Relaxed point defects in Ag2Al2Se3S (C2)

Each is one defect in a periodic cell, named by the atoms that it adds and removes. Nearby atoms may have rearranged, and its site needn't be the most stable one. Unless it was free, the lattice is the bulk crystal's, which may come from another functional.

Be in place of one Al atom (Ag12Al11BeS6Se18, charge +1), loosely relaxed in r2SCAN:
48
Lattice="-3.3348 8.9735 -5.1742 3.3348 8.9735 5.1742 5.5535 0 -10.3734" pbc="T T T"
Se 3.655 12.75 -12.082
Se 3.243 7.491 -11.9
Ag 1.209 9.05 -11.184
Se 5.429 16.045 -10.458
Se 5.521 4.182 -10.341
Ag 3.733 6.027 -9.716
Ag 3.772 11.87 -9.426
Se 1.681 10.348 -8.899
Be 5.648 2.906 -8.606
Al 6.026 14.876 -8.441
Al 6.06 8.79 -8.313
S 4.175 1.761 -7.847
S 4.154 7.667 -7.794
S 4.154 13.746 -7.813
Al 2.333 2.864 -7.213
Al 2.324 8.867 -7.145
Al 2.306 14.875 -7.122
Se 0.572 7.321 -6.605
Ag -1.719 8.563 -6.569
Se 6.639 10.344 -6.614
Ag 4.617 11.97 -6.044
Ag 4.059 6.241 -5.767
Se 2.797 4.102 -5.203
Se 2.797 10.176 -5.197
Se 2.797 16.167 -5.171
Ag 1.043 11.986 -4.521
Ag 7.033 8.967 -4.394
Ag 1.042 5.934 -4.322
Se 5.098 13.346 -3.796
Se 5.014 7.433 -3.676
Al 3.343 14.842 -3.257
Al 3.242 2.878 -3.198
Al 3.213 8.935 -3.186
Se -1.113 10.981 -3.227
S 1.292 7.849 -2.643
S 1.54 13.629 -2.62
S 1.374 1.77 -2.545
Al -0.339 14.705 -2.063
Al -0.49 2.914 -1.906
Al -0.476 8.979 -1.798
Se 3.802 4.446 -1.487
Se 3.894 10.358 -1.41
Ag 1.699 5.995 -0.925
Ag 1.936 11.972 -0.717
Se 0.109 10.163 0.155
Ag 4.255 8.915 0.868
Se 2.231 7.243 1.432
Se 2.277 13.393 1.49

Be in place of one Al atom (Ag12Al11BeS6Se18, charge +3), loosely relaxed in r2SCAN:
48
Lattice="-3.3348 8.9735 -5.1742 3.3348 8.9735 5.1742 5.5535 0 -10.3734" pbc="T T T"
Se 3.664 12.733 -12.089
Se 3.228 7.484 -11.887
Ag 1.172 9.039 -11.18
Se 5.417 16.056 -10.468
Se 5.497 4.176 -10.34
Ag 3.737 6.013 -9.721
Ag 3.769 11.868 -9.452
Se 1.681 10.345 -8.922
Be 5.664 2.883 -8.603
Al 6.012 14.875 -8.452
Al 6.058 8.776 -8.321
S 4.178 1.725 -7.853
S 4.15 7.652 -7.8
S 4.143 13.731 -7.829
Al 2.334 2.856 -7.2
Al 2.321 8.857 -7.152
Al 2.312 14.876 -7.117
Se 0.572 7.323 -6.576
Se 6.6 10.366 -6.616
Ag -1.709 8.585 -6.532
Ag 4.541 11.986 -6.046
Ag 4.116 6.239 -5.767
Se 2.814 4.117 -5.205
Se 2.781 10.171 -5.197
Se 2.806 16.165 -5.148
Ag 1.088 12.024 -4.515
Ag 7.05 8.984 -4.436
Ag 1.074 5.949 -4.312
Se 5.122 13.332 -3.806
Se 5.032 7.445 -3.673
Al 3.238 2.881 -3.194
Al 3.208 8.928 -3.184
Se -1.097 10.989 -3.248
Al 3.367 14.841 -3.226
S 1.295 7.825 -2.615
S 1.548 13.626 -2.608
S 1.376 1.769 -2.528
Al -0.346 14.711 -2.074
Al -0.503 2.905 -1.934
Al -0.488 8.982 -1.813
Se 3.794 4.452 -1.47
Se 3.88 10.363 -1.404
Ag 1.677 5.983 -0.892
Ag 1.915 11.97 -0.708
Se 0.108 10.166 0.15
Ag 4.268 8.945 0.87
Se 2.25 7.256 1.41
Se 2.286 13.407 1.467

Be in place of one Al atom (Ag12Al11BeS6Se18, charge +2, atomic moments summing to 0.7 μB), loosely relaxed in r2SCAN:
48
Lattice="-3.3348 8.9735 -5.1742 3.3348 8.9735 5.1742 5.5535 0 -10.3734" pbc="T T T"
Se 3.66 12.737 -12.079
Se 3.234 7.49 -11.894
Ag 1.184 9.042 -11.185
Se 5.424 16.047 -10.466
Se 5.51 4.179 -10.338
Ag 3.734 6.02 -9.724
Ag 3.773 11.859 -9.428
Se 1.674 10.347 -8.916
Be 5.661 2.899 -8.599
Al 6.014 14.873 -8.445
Al 6.06 8.783 -8.314
S 4.178 1.744 -7.852
S 4.151 7.662 -7.8
S 4.146 13.736 -7.819
Al 2.329 2.862 -7.205
Al 2.321 8.863 -7.151
Al 2.306 14.875 -7.126
Se 0.568 7.326 -6.598
Ag -1.717 8.577 -6.553
Se 6.627 10.349 -6.603
Ag 4.595 11.977 -6.048
Ag 4.059 6.251 -5.762
Se 2.802 4.107 -5.207
Se 2.791 10.177 -5.202
Se 2.803 16.162 -5.162
Ag 1.058 11.998 -4.524
Ag 7.049 8.968 -4.406
Ag 1.059 5.948 -4.326
Se 5.115 13.339 -3.801
Se 5.02 7.441 -3.673
Al 3.236 2.882 -3.2
Al 3.208 8.936 -3.187
Se -1.101 10.984 -3.234
Al 3.356 14.839 -3.243
S 1.292 7.842 -2.63
S 1.545 13.625 -2.618
S 1.374 1.769 -2.541
Al -0.342 14.703 -2.072
Al -0.495 2.908 -1.919
Al -0.478 8.985 -1.797
Se 3.796 4.448 -1.48
Se 3.891 10.358 -1.405
Ag 1.689 5.99 -0.914
Ag 1.944 11.983 -0.71
Se 0.121 10.169 0.158
Ag 4.258 8.92 0.87
Se 2.238 7.246 1.425
Se 2.282 13.406 1.487

Be in place of one Al atom (Ag24Al23BeS12Se36, charge -1), relaxed in r2SCAN:
96
Lattice="8.8884 8.9735 -5.1992 8.8884 -8.9735 -5.1992 -6.6697 -5.9823 -10.3484" pbc="T T T"
S 9.808 -4.153 -18.188
Al 7.868 -9.064 -17.51
Al 7.951 -3.089 -17.538
Se 6.091 -10.572 -16.994
Se 6.138 -4.59 -17.021
Ag 10.179 -5.936 -16.454
Ag 4.104 -3.024 -16.377
Ag 3.968 -9.061 -16.34
Se 8.361 -7.747 -15.57
Se 8.336 -1.774 -15.557
Se 2.248 -10.851 -15.451
Se 2.227 -4.767 -15.548
Se 2.217 1.214 -15.544
Ag 12.561 -2.953 -14.862
Ag 6.476 -6.01 -14.749
Ag 6.48 -0.023 -14.75
Se 4.456 -7.59 -14.107
Se 10.573 -4.589 -14.119
Se 4.449 -1.612 -14.098
Be 2.653 -12.068 -13.584
Al 2.675 -6.089 -13.596
Al 8.793 -3.079 -13.611
Al 2.674 -0.083 -13.587
S 6.938 -10.215 -12.98
S 0.826 -7.238 -12.962
S 6.947 -4.242 -12.962
S 13.044 -1.257 -12.993
S 0.83 -1.247 -12.95
S 6.919 1.765 -12.978
Al 5.061 2.951 -12.372
Al 5.042 -9.118 -12.34
Al -1.013 -6.081 -12.316
Al 11.205 -6.061 -12.346
Al 5.098 -3.089 -12.329
Al 11.206 -0.094 -12.347
Se 3.296 -10.649 -11.944
Se -2.814 -7.568 -11.807
Se 9.433 -7.586 -11.836
Se 3.319 -4.605 -11.823
Se 9.429 -1.609 -11.824
Se 3.317 1.389 -11.818
Ag 1.38 -9.038 -11.208
Ag 7.398 -6.012 -11.17
Ag 1.292 -3.021 -11.174
Ag 13.517 -3.006 -11.203
Ag 7.399 -0.009 -11.213
Ag -4.794 -5.936 -11.05
Se 5.543 -7.787 -10.392
Se -0.574 -4.766 -10.364
Se 11.669 -4.774 -10.379
Se 5.561 -1.788 -10.37
Se 11.671 1.203 -10.386
Se 5.545 4.203 -10.374
Ag 3.704 -6.023 -9.554
Ag 3.7 -0.021 -9.565
Ag 9.816 2.965 -9.569
Ag -2.491 -3.048 -9.521
Ag 9.808 -3.022 -9.548
Ag 15.952 0.024 -9.514
Se 1.661 -7.599 -8.923
Se 7.791 -4.615 -8.898
Se 1.674 -1.604 -8.91
Se 13.916 -1.602 -8.939
Se 7.787 1.376 -8.927
Se -4.542 -4.517 -8.841
Al 6.003 -9.061 -8.421
Al -0.112 -6.075 -8.414
Al 6.022 -3.091 -8.412
Al -0.112 -0.084 -8.41
Al 12.136 -0.092 -8.422
Al 6.009 2.904 -8.432
S 10.278 -7.233 -7.783
S 4.166 -4.243 -7.782
S 10.292 -1.252 -7.773
S 4.164 1.748 -7.78
S 10.278 4.738 -7.795
Al 8.441 -0.096 -7.153
Al 8.448 -6.062 -7.082
Al 2.321 -3.085 -7.143
Al 8.432 5.897 -7.149
Se 6.654 4.373 -6.651
Se 6.659 -7.606 -6.645
Se 0.541 -4.6 -6.638
Se 6.661 -1.609 -6.641
Ag 4.655 -6.006 -5.99
Ag -1.494 -3.01 -6.001
Ag 4.638 -0.019 -6.005
Se 2.777 -1.784 -5.185
Ag 7.122 -3.07 -4.404
Ag 0.929 -0.011 -4.362
Ag 7.034 2.968 -4.381
Se 5.023 -4.585 -3.736
Se -1.1 -1.607 -3.728
Se 5.006 1.387 -3.733
Al 3.246 -3.083 -3.224
Al 3.229 2.904 -3.211

Be in place of one Al atom (Ag24Al23BeS12Se36, atomic moments summing to 0.7 μB), relaxed in r2SCAN:
96
Lattice="8.8884 8.9735 -5.1992 8.8884 -8.9735 -5.1992 -6.6697 -5.9823 -10.3484" pbc="T T T"
S 9.81 -4.156 -18.189
Al 7.863 -9.059 -17.513
Al 7.951 -3.084 -17.544
Se 6.062 -10.558 -17.002
Se 6.139 -4.581 -17.024
Ag 10.138 -5.942 -16.441
Ag 4.103 -3.025 -16.37
Ag 3.934 -9.046 -16.335
Se 8.344 -7.75 -15.563
Se 8.332 -1.769 -15.554
Se 2.242 -10.85 -15.453
Se 2.224 -4.761 -15.548
Se 2.231 1.22 -15.539
Ag 12.574 -2.955 -14.855
Ag 6.466 -6.005 -14.752
Ag 6.475 -0.019 -14.752
Se 4.45 -7.59 -14.111
Se 10.573 -4.585 -14.122
Se 4.449 -1.61 -14.093
Be 2.649 -12.068 -13.578
Al 2.669 -6.079 -13.596
Al 8.791 -3.078 -13.6
Al 2.675 -0.083 -13.573
S 6.933 -10.232 -12.988
S 0.825 -7.243 -12.955
S 6.944 -4.245 -12.965
S 13.044 -1.261 -12.993
S 6.909 1.768 -12.98
S 0.826 -1.247 -12.945
Al 11.205 -6.067 -12.352
Al 5.055 2.951 -12.364
Al 5.051 -9.116 -12.34
Al -1.019 -6.076 -12.316
Al 5.097 -3.089 -12.325
Al 11.204 -0.092 -12.349
Se 3.286 -10.646 -11.936
Se -2.819 -7.565 -11.809
Se 9.431 -7.586 -11.834
Se 3.317 -4.608 -11.818
Se 9.425 -1.603 -11.816
Se 3.304 1.401 -11.808
Ag 1.361 -9.04 -11.183
Ag 7.398 -6.011 -11.169
Ag 1.3 -3.018 -11.169
Ag 13.515 -3.008 -11.2
Ag 7.393 -0.006 -11.214
Ag -4.793 -5.934 -11.035
Se 5.544 -7.787 -10.392
Se -0.57 -4.759 -10.367
Se 11.664 -4.776 -10.386
Se 5.562 -1.788 -10.368
Se 11.672 1.213 -10.393
Se 5.55 4.218 -10.375
Ag 3.71 -6.022 -9.55
Ag -2.476 -3.043 -9.56
Ag 3.705 -0.021 -9.567
Ag 9.82 2.97 -9.572
Ag 9.81 -3.018 -9.548
Ag 15.963 0.014 -9.507
Se 1.657 -7.589 -8.924
Se 7.794 -4.611 -8.902
Se 1.68 -1.599 -8.911
Se 13.916 -1.601 -8.945
Se 7.788 1.385 -8.933
Se -4.531 -4.497 -8.842
Al 6.007 -9.064 -8.421
Al -0.119 -6.067 -8.409
Al 6.02 -3.089 -8.411
Al -0.111 -0.092 -8.405
Al 12.141 -0.082 -8.431
Al 6.012 2.913 -8.426
S 10.28 -7.244 -7.78
S 4.168 -4.242 -7.783
S 10.296 -1.247 -7.775
S 4.168 1.75 -7.784
S 10.289 4.733 -7.794
Al 8.44 -0.083 -7.156
Al 8.446 5.897 -7.156
Al 8.439 -6.073 -7.101
Al 2.325 -3.083 -7.148
Se 6.652 -7.605 -6.636
Se 0.547 -4.597 -6.637
Se 6.66 -1.6 -6.642
Se 6.662 4.382 -6.646
Ag 4.651 -5.995 -5.989
Ag -1.469 -3.001 -5.991
Ag 4.636 -0.009 -6.005
Se 2.787 -1.781 -5.191
Ag 7.135 -3.053 -4.42
Ag 0.944 -0.012 -4.375
Ag 7.037 2.972 -4.38
Se 5.04 -4.574 -3.741
Se -1.087 -1.599 -3.727
Se 5.01 1.393 -3.735
Al 3.248 -3.082 -3.23
Al 3.224 2.901 -3.22

Zn in place of one Al atom (Ag12Al11S6Se18Zn, charge -1), relaxed in r2SCAN:
48
Lattice="-3.3348 8.9735 -5.1742 3.3348 8.9735 5.1742 5.5535 0 -10.3734" pbc="T T T"
Se 3.304 7.38 -11.822
Se 3.328 13.367 -11.78
Ag 1.265 8.977 -11.18
Se 5.537 10.153 -10.383
Ag 3.694 5.933 -9.58
Ag 3.722 11.97 -9.57
Se 1.699 10.364 -8.906
Zn 6.01 2.892 -8.418
Al 6.018 8.867 -8.432
Al 6.014 14.885 -8.422
S 4.108 1.711 -7.777
S 4.161 7.722 -7.798
S 4.176 13.727 -7.762
Al 2.312 2.846 -7.134
Al 2.328 8.877 -7.142
Al 2.316 14.856 -7.134
Se 6.657 10.351 -6.67
Se 0.544 7.368 -6.635
Se 0.554 13.33 -6.618
Ag 4.657 5.958 -6.023
Ag -1.448 8.99 -5.961
Ag 4.655 11.949 -6
Se 2.777 4.185 -5.189
Se 2.808 10.165 -5.185
Se 2.776 16.158 -5.178
Ag 0.929 5.951 -4.373
Ag 7.014 8.959 -4.383
Ag 0.948 11.934 -4.334
Se 5.003 7.343 -3.737
Se -1.04 10.344 -3.734
Se 5.001 13.333 -3.717
Al 3.24 2.895 -3.229
Al 3.235 8.862 -3.221
Al 3.236 14.857 -3.223
S 1.384 1.757 -2.602
S 1.402 7.7 -2.584
S 1.378 13.741 -2.588
Al -0.461 2.934 -1.956
Al -0.455 8.876 -1.998
Al -0.49 14.862 -1.916
Se 3.818 10.353 -1.445
Ag 1.826 5.921 -0.815
Ag 1.791 11.947 -0.831
Se -0.021 4.218 -0.041
Se 0.014 16.201 0.006
Ag 4.253 8.952 0.808
Se 2.245 7.353 1.45
Se 2.218 13.351 1.415

Zn in place of one Al atom (Ag12Al11S6Se18Zn, charge +1), loosely relaxed in r2SCAN:
48
Lattice="-3.3348 8.9735 -5.1742 3.3348 8.9735 5.1742 5.5535 0 -10.3734" pbc="T T T"
Se 3.742 12.754 -12.009
Se 3.241 7.528 -11.929
Ag 1.211 9.008 -11.06
Se 5.445 16.07 -10.466
Se 5.664 10.125 -10.191
Ag 3.64 6.093 -9.716
Ag 3.826 11.88 -9.39
Se 1.72 10.374 -8.867
Zn 5.501 2.934 -8.703
Al 6.03 14.903 -8.45
Al 6.079 8.768 -8.295
S 4.001 1.592 -7.775
S 4.166 7.658 -7.774
S 4.175 13.768 -7.796
Al 2.247 2.817 -7.167
Al 2.351 8.875 -7.128
Al 2.313 14.867 -7.11
Se 0.588 7.343 -6.603
Ag -1.699 8.588 -6.555
Se 6.666 10.362 -6.628
Se 0.5 13.389 -6.638
Ag 4.656 11.994 -6.046
Ag 4.04 6.213 -5.771
Se 2.789 4.077 -5.194
Se 2.859 10.181 -5.193
Se 2.78 16.156 -5.155
Ag 6.978 8.906 -4.458
Ag 1.111 11.971 -4.496
Ag 1.041 5.917 -4.343
Se 5.103 13.327 -3.761
Se 4.982 7.392 -3.668
Al 3.251 2.874 -3.188
Al 3.209 8.924 -3.186
Se -1.01 10.997 -3.191
Al 3.365 14.851 -3.246
S 1.278 7.853 -2.69
S 1.376 1.777 -2.551
S 1.568 13.648 -2.622
Al -0.498 2.946 -1.999
Al -0.311 14.701 -2.046
Al -0.456 8.988 -1.796
Se 3.815 10.32 -1.368
Ag 1.822 6.06 -0.996
Ag 1.867 11.952 -0.756
Se -0.07 4.367 -0.168
Ag 4.239 8.893 0.899
Se 2.23 7.213 1.442
Se 2.246 13.408 1.403

Zn in place of one Al atom (Ag12Al11S6Se18Zn, charge +2, atomic moments summing to 0.7 μB), loosely relaxed in r2SCAN:
48
Lattice="-3.3348 8.9735 -5.1742 3.3348 8.9735 5.1742 5.5535 0 -10.3734" pbc="T T T"
Se 3.735 12.736 -12.03
Se 3.213 7.521 -11.927
Ag 1.191 9.021 -11.072
Se 5.412 16.072 -10.481
Se 5.659 10.121 -10.198
Ag 3.629 6.088 -9.733
Ag 3.817 11.88 -9.419
Se 1.718 10.365 -8.879
Zn 5.492 2.956 -8.701
Al 6.003 14.899 -8.467
Al 6.077 8.757 -8.3
S 3.992 1.575 -7.798
S 4.166 7.642 -7.779
S 4.159 13.751 -7.807
Al 2.232 2.809 -7.163
Al 2.349 8.861 -7.134
Al 2.316 14.866 -7.103
Se 0.582 7.342 -6.591
Se 6.652 10.372 -6.635
Se 0.495 13.394 -6.625
Ag -1.697 8.599 -6.518
Ag 4.637 12 -6.041
Ag 4.03 6.225 -5.757
Se 2.815 4.066 -5.201
Se 2.852 10.177 -5.202
Se 2.791 16.155 -5.141
Ag 6.947 8.914 -4.481
Ag 1.13 11.979 -4.498
Ag 1.072 5.905 -4.356
Se 5.107 13.317 -3.761
Se 4.971 7.402 -3.655
Al 3.254 2.872 -3.18
Al 3.18 8.929 -3.18
Se -1.013 10.985 -3.213
Al 3.375 14.848 -3.229
S 1.257 7.838 -2.694
S 1.562 13.642 -2.622
S 1.379 1.777 -2.536
Al -0.327 14.705 -2.07
Al -0.501 2.945 -2.009
Al -0.473 8.986 -1.808
Se 3.796 10.324 -1.361
Ag 1.822 6.059 -1
Ag 1.846 11.966 -0.748
Se -0.09 4.383 -0.175
Ag 4.251 8.905 0.912
Se 2.239 7.222 1.42
Se 2.245 13.421 1.391

Zn in place of one Al atom (Ag12Al11S6Se18Zn, charge +3), loosely relaxed in r2SCAN:
48
Lattice="-3.3348 8.9735 -5.1742 3.3348 8.9735 5.1742 5.5535 0 -10.3734" pbc="T T T"
Se 3.248 7.414 -11.816
Se 3.339 13.509 -11.81
Ag 1.389 8.814 -10.742
Se 5.496 10.023 -10.419
Ag 4.127 12.145 -9.733
Ag 3.585 6.017 -9.5
Se 2.133 10.57 -8.979
Zn 6.441 3.3 -8.637
Al 6.083 8.802 -8.47
Al 5.948 14.986 -8.475
S 4.268 7.701 -7.769
S 4.232 13.691 -7.775
Al 2.488 8.958 -7.202
Al 2.32 14.678 -7.08
Se 0.753 7.369 -6.772
Se 6.867 10.197 -6.651
Al 1.861 3.105 -6.619
Se 0.522 13.219 -6.572
Ag 4.985 11.942 -6.097
Ag -1.142 8.862 -5.952
Ag 4.963 6.364 -5.757
S 2.528 1.083 -5.566
Se 2.955 10.294 -5.28
Se 3.005 4.561 -5.166
Se 2.902 15.853 -5.122
Ag 6.847 8.492 -4.621
Ag 0.886 5.97 -4.458
Ag 1.024 11.81 -4.281
Se -1.134 10.376 -3.849
S 1.937 1.479 -3.601
Se 5.186 13.1 -3.594
Al 3.575 3.043 -3.415
Se 4.933 7.532 -3.336
Al 3.047 9.036 -3.282
Al 3.428 14.665 -3.164
S 1.286 7.757 -2.746
S 1.431 13.729 -2.639
Al -0.548 8.885 -2.1
Al -0.389 14.912 -1.968
Al -1.046 3.306 -1.822
Se 3.219 10.606 -1.381
Ag 1.936 5.997 -1.125
Ag 1.126 12.101 -0.85
Se -0.028 4.457 -0.11
Se 0.134 16.275 -0.084
Ag 3.991 8.307 -0.02
Se 2.168 7.201 1.333
Se 2.144 13.439 1.337

P in place of one S atom (Ag12Al12PS5Se18, charge +1), loosely relaxed in r2SCAN:
48
Lattice="-3.3348 8.9735 -5.1742 3.3348 8.9735 5.1742 5.5535 0 -10.3734" pbc="T T T"
Al 3.038 11.802 -13.22
Se 3.408 7.404 -11.847
Se 3.396 13.42 -11.585
Ag 1.312 8.701 -11.088
Se 5.045 3.707 -9.94
Ag 3.566 5.98 -9.638
Ag 3.754 11.864 -9.388
Se 1.624 10.35 -9.028
Al 5.957 8.793 -8.451
Al 6.047 14.866 -8.396
P 4.216 2.09 -8.325
S 4.092 7.681 -7.844
S 4.185 13.763 -7.746
Al 2.286 3.046 -7.292
Al 2.27 8.876 -7.219
Al 2.289 14.862 -7.171
Se 0.499 7.391 -6.652
Se 0.532 13.288 -6.674
Se 6.584 10.156 -6.623
Ag 4.65 11.869 -6.152
Ag 4.572 5.965 -6.054
Ag -1.449 9.028 -5.92
Se 2.786 10.181 -5.284
Se 2.73 4.217 -5.246
Se 2.581 16.209 -5.209
Ag 0.882 5.954 -4.416
Ag 1.13 12.07 -4.375
Ag 7.091 8.941 -4.163
Se 4.847 13.413 -3.885
Se 5.049 7.347 -3.802
Se -0.85 10.409 -3.702
Al 3.168 2.888 -3.307
Al 3.298 8.912 -3.327
Al 3.149 14.933 -3.256
S 1.462 7.734 -2.679
S 1.352 1.736 -2.556
S 1.409 13.711 -2.492
Al -0.569 2.715 -1.877
Al -0.325 8.894 -1.945
Al -0.397 14.889 -1.853
Se 3.949 10.386 -1.555
Ag 2.318 6.277 -0.882
Ag 1.981 11.959 -0.691
Se 0.069 10.181 0.018
Se 0.079 16.221 0.06
Ag 4.048 9.055 0.778
Se 2.191 7.27 1.488
Se 2.279 13.318 1.618

P in place of one S atom (Ag24Al24PS11Se36, charge -1), relaxed in r2SCAN:
96
Lattice="8.8884 8.9735 -5.1992 8.8884 -8.9735 -5.1992 -6.6697 -5.9823 -10.3484" pbc="T T T"
P 9.717 -4.32 -18.158
Al 7.868 -9.043 -17.513
Al 7.904 -3.134 -17.524
Se 6.115 -10.587 -16.989
Se 6.03 -4.575 -17.004
Ag 10.194 -5.96 -16.466
Ag 4.082 -8.988 -16.394
Ag 4.031 -2.987 -16.368
Se 2.265 -10.745 -15.561
Se 8.363 -7.75 -15.56
Se 8.291 -1.774 -15.548
Ag 6.493 -5.99 -14.785
Ag 12.554 -3.005 -14.786
Ag 6.478 -0.02 -14.721
Se 4.465 -7.578 -14.114
Se 10.563 -4.607 -14.092
Se 4.441 -1.609 -14.099
Al 2.644 -12.105 -13.585
Al 2.672 -6.089 -13.591
Al 8.795 -3.073 -13.618
Al 2.682 -0.068 -13.585
S 6.958 -10.207 -12.954
S 0.833 -7.258 -12.953
S 6.947 -4.237 -12.973
S 0.831 -1.224 -12.95
S 13.049 -1.235 -13.003
S 6.959 1.749 -12.956
Al 5.098 -9.054 -12.335
Al -1.008 -6.093 -12.313
Al 11.204 -6.058 -12.324
Al 5.1 -3.088 -12.334
Al 11.209 -0.091 -12.336
Al 5.1 2.908 -12.34
Se 3.354 -10.573 -11.846
Se -2.805 -7.581 -11.801
Se 9.441 -7.596 -11.83
Se 3.323 -4.606 -11.822
Se 9.441 -1.614 -11.824
Se 3.364 1.36 -11.798
Ag 1.294 -9.065 -11.187
Ag 7.424 -6.001 -11.202
Ag 1.311 -3 -11.191
Ag 13.505 -3.008 -11.233
Ag 7.415 -0.029 -11.192
Ag -4.826 -5.989 -11.122
Se 5.565 -7.743 -10.388
Se -0.525 -4.781 -10.37
Se 11.671 -4.776 -10.361
Se 5.563 -1.795 -10.37
Se 11.674 1.213 -10.389
Se 5.549 4.205 -10.37
Ag 9.806 -3.027 -9.56
Ag 9.817 2.957 -9.566
Ag 3.705 -6.011 -9.546
Ag -2.364 -3.003 -9.527
Ag 3.718 -0.03 -9.53
Ag 15.913 0.003 -9.48
Se 13.851 -1.635 -8.952
Se 1.678 -7.605 -8.923
Se -4.372 -4.579 -8.901
Se 7.784 -4.611 -8.925
Se 1.681 -1.61 -8.91
Se 7.78 1.38 -8.919
Al 6.009 -9.043 -8.432
Al -0.086 -6.08 -8.41
Al 6.016 -3.095 -8.414
Al -0.097 -0.083 -8.413
Al 12.119 -0.08 -8.416
Al 6.008 2.907 -8.42
S 10.273 -7.233 -7.785
S 4.17 -4.245 -7.769
S 10.258 -1.237 -7.805
S 4.165 1.757 -7.767
S 10.259 4.75 -7.811
Al 8.425 -6.073 -7.133
Al 2.326 -3.083 -7.137
Al 8.418 -0.096 -7.144
Al 8.426 5.903 -7.148
Se 6.658 -7.605 -6.656
Se 0.55 -4.602 -6.636
Se 6.655 -1.627 -6.633
Se 6.652 4.376 -6.643
Ag 4.672 -6.005 -5.971
Ag -1.48 -3.019 -5.995
Ag 4.64 -0.026 -6.01
Se 2.766 -1.765 -5.191
Se 8.861 1.206 -5.186
Se 8.863 7.202 -5.196
Ag 7.043 -3.085 -4.366
Ag 0.907 -0.021 -4.358
Ag 7.022 2.982 -4.357
Se 4.976 -4.591 -3.717
Se -1.116 -1.61 -3.731
Se 5.008 1.375 -3.729
Al 3.23 -3.072 -3.234
Al 3.234 2.895 -3.208

P in place of one S atom (Ag24Al24PS11Se36, atomic moments summing to 0.6 μB), relaxed in r2SCAN:
96
Lattice="8.8884 8.9735 -5.1992 8.8884 -8.9735 -5.1992 -6.6697 -5.9823 -10.3484" pbc="T T T"
P 9.719 -4.225 -18.155
Al 7.864 -9.059 -17.531
Al 7.815 -3.061 -17.516
Se 6.097 -10.581 -17.025
Se 6.024 -4.576 -17.008
Ag 10.075 -5.987 -16.544
Ag 4.103 -8.963 -16.381
Ag 4.015 -2.981 -16.365
Se 2.257 -10.721 -15.55
Se 8.328 -7.769 -15.563
Se 8.294 -1.751 -15.558
Se 2.224 1.209 -15.545
Ag 6.463 -5.986 -14.78
Ag 12.568 -3.016 -14.745
Ag 6.452 0.003 -14.723
Se 10.53 -4.626 -14.204
Se 4.462 -7.583 -14.085
Se 4.446 -1.608 -14.094
Al 2.733 -12.029 -13.59
Al 2.674 -6.076 -13.589
Al 8.774 -3.08 -13.639
Al 2.684 -0.083 -13.577
S 0.825 -7.228 -12.957
S 6.941 -4.242 -12.977
S 0.831 -1.233 -12.954
S 13.054 -1.241 -12.983
S 6.949 -10.203 -12.947
S 6.952 1.749 -12.947
Al 11.198 -6.067 -12.383
Al 5.112 -9.037 -12.293
Al -1.019 -6.07 -12.319
Al 5.096 -3.089 -12.328
Al 11.202 -0.094 -12.347
Al 5.105 2.915 -12.325
Se 3.348 -10.553 -11.798
Se -2.8 -7.58 -11.807
Se 9.435 -7.58 -11.842
Se 3.321 -4.603 -11.815
Se 9.443 -1.636 -11.848
Se 3.325 1.396 -11.808
Ag 1.285 -9.01 -11.188
Ag 7.422 -5.99 -11.195
Ag 1.308 -3.005 -11.189
Ag 13.513 -3.01 -11.208
Ag 7.427 -0.04 -11.193
Ag -4.804 -5.977 -11.132
Se -0.54 -4.769 -10.368
Se 11.652 -4.77 -10.416
Se 5.565 -1.789 -10.372
Se 11.664 1.214 -10.399
Se 5.554 4.218 -10.365
Se 5.578 -7.735 -10.33
Ag 9.79 -3.035 -9.567
Ag 3.713 -0.028 -9.555
Ag 9.811 2.966 -9.57
Ag 3.691 -6.002 -9.541
Ag -2.359 -2.978 -9.547
Ag 16.032 -0.008 -9.412
Se 13.893 -1.597 -8.95
Se 1.669 -7.596 -8.92
Se -4.367 -4.573 -8.901
Se 7.772 -4.622 -8.904
Se 1.679 -1.603 -8.919
Se 7.786 1.383 -8.927
Al 6.021 -9.054 -8.377
Al -0.098 -6.069 -8.408
Al 6.01 -3.086 -8.409
Al -0.096 -0.09 -8.403
Al 12.111 -0.081 -8.435
Al 6.015 2.908 -8.42
S 10.274 -7.227 -7.792
S 4.161 -4.235 -7.771
S 10.264 -1.247 -7.816
S 4.164 1.755 -7.791
S 10.267 4.753 -7.812
Al 8.426 -0.091 -7.155
Al 8.426 5.895 -7.155
Al 8.441 -6.071 -7.118
Al 2.315 -3.075 -7.141
Se 0.543 -4.595 -6.634
Se 6.656 -1.613 -6.642
Se 6.653 4.377 -6.64
Se 6.685 -7.616 -6.55
Ag 4.648 -6.009 -6.004
Ag -1.474 -3.007 -5.983
Ag 4.642 -0.015 -6.023
Se 2.768 -1.752 -5.2
Se 8.872 1.204 -5.193
Ag 7.045 -3.029 -4.376
Ag 0.916 -0.009 -4.369
Ag 7.031 2.973 -4.367
Se 4.982 -4.573 -3.754
Se -1.105 -1.596 -3.717
Se 5.006 1.384 -3.75
Al 3.227 2.9 -3.251
Al 3.222 -3.055 -3.245
